Relaxed crystal structures

BaS (Pm-3m), relaxed in r2SCAN+rVV10:
{"group": "Pm-3m", "cell": {"a": 3.811}, "sites": [["Ba", "1a", 0, 0, 0], ["S", "1b", 0.5, 0.5, 0.5]]}

K2Ba3S6 (Pmm2), relaxed in r2SCAN+rVV10:
{"group": "Pmm2", "cell": {"a": 4.563, "b": 16.379, "c": 4.487}, "sites": [["S", "1a", 0, 0, 0.245], ["S", "2g", 0, 0.1058, 0.9888], ["Ba", "2g", 0, 0.3062, 0.0414], ["S", "1b", 0, 0.5, 0.0419], ["K", "2h", 0.5, 0.1168, 0.4956], ["S", "2h", 0.5, 0.3074, 0.5406], ["Ba", "1d", 0.5, 0.5, 0.5415]]}

K2Ba3Se6 (Pmm2), relaxed in r2SCAN+rVV10:
{"group": "Pmm2", "cell": {"a": 4.76, "b": 17.202, "c": 4.599}, "sites": [["Se", "1a", 0, 0, 0.275], ["Se", "2g", 0, 0.1125, 0.9761], ["Ba", "2g", 0, 0.3093, 0.0573], ["Se", "1b", 0, 0.5, 0.057], ["K", "2h", 0.5, 0.1217, 0.4851], ["Se", "2h", 0.5, 0.3097, 0.5563], ["Ba", "1d", 0.5, 0.5, 0.5568]]}

K2Ba3Se3S3 (Pmm2), relaxed in r2SCAN+rVV10:
{"group": "Pmm2", "cell": {"a": 4.678, "b": 16.645, "c": 4.609}, "sites": [["S", "1a", 0, 0, 0.275], ["S", "2g", 0, 0.1039, 1.0238], ["Ba", "2g", 0, 0.3018, 0.0819], ["Se", "1b", 0, 0.5, 0.082], ["K", "2h", 0.5, 0.1113, 0.532], ["Se", "2h", 0.5, 0.3035, 0.5812], ["Ba", "1d", 0.5, 0.5, 0.5817]]}

KBa2GaSe4 (I-42m), relaxed in r2SCAN+rVV10:
{"group": "I-42m", "cell": {"a": 7.719, "c": 7.889}, "sites": [["Ga", "2a", 0, 0, 0], ["K", "2b", 0, 0, 0.5], ["Ba", "4c", 0, 0.5, 0], ["Se", "8i", 0.1823, 0.1823, 0.1847]]}

KBa2LaS4 (Cmmm), relaxed in r2SCAN+rVV10:
{"group": "Cmmm", "cell": {"a": 12.543, "b": 8.963, "c": 4.389}, "sites": [["La", "2a", 0, 0, 0], ["K", "2b", 0.5, 0, 0], ["Ba", "4f", 0.25, 0.25, 0.5], ["S", "4g", 0.2332, 0, 0], ["S", "4j", 0, 0.2198, 0.5]]}

KBa2ScS4 (Cmmm), relaxed in r2SCAN+rVV10:
{"group": "Cmmm", "cell": {"a": 12.157, "b": 8.905, "c": 4.161}, "sites": [["Sc", "2a", 0, 0, 0], ["K", "2b", 0.5, 0, 0], ["Ba", "4f", 0.25, 0.25, 0.5], ["S", "4g", 0.2176, 0, 0], ["S", "4j", 0, 0.2009, 0.5]]}
